Relaxed surfaces of BiSb7Te12 (C2/m)

Miller indices refer to the conventional cell with roughly a = 15.2 Å, b = 17.5 Å, c = 12.1 Å, beta = 114.7°. A slab's termination, or an adsorbate's site, needn't be the most stable one. Unless it was free, the lattice is the bulk crystal's, which may come from another functional.

A (001) slab (2 Bi, 14 Sb and 24 Te atoms), relaxed in r2SCAN+rVV10:
40
Lattice="11.3743 0 0 -1.6176 11.2587 0 0 0 21.8893" pbc="T T F"
Te 10.478 2.351 7.231
Te 3.318 3.829 7.231
Te 0.837 10.706 7.231
Te 6.49 0.933 7.275
Te 7.318 5.174 7.28
Te 0 6.557 7.275
Te 4.08 7.98 7.28
Te 8.129 9.38 7.289
Bi 1.64 1.893 8.931
Sb 9.742 4.67 8.926
Sb 3.237 10.307 8.926
Sb 8.919 0.471 8.961
Sb 5.701 3.3 8.951
Sb 2.455 6.112 8.951
Sb 6.518 7.521 8.992
Sb -0.802 8.895 8.961
Te 0 0 10.945
Te 4.08 1.406 10.946
Te 8.127 2.814 10.945
Te 0.812 4.238 10.946
Te 4.878 5.629 10.945
Te 8.945 7.02 10.944
Te 1.63 8.445 10.945
Te 5.677 9.852 10.944
Sb 10.559 2.364 12.929
Sb 3.239 3.737 12.897
Sb 7.301 5.147 12.938
Sb 4.056 7.959 12.938
Sb 0.838 10.788 12.929
Sb 6.519 0.952 12.963
Sb 0.015 6.588 12.963
Bi 8.117 9.366 12.958
Te 1.628 1.879 14.601
Te 5.676 3.279 14.609
Te 9.756 4.702 14.615
Te 2.438 6.085 14.609
Te 3.266 10.326 14.615
Te 8.92 0.553 14.658
Te 6.439 7.43 14.658
Te -0.721 8.908 14.658
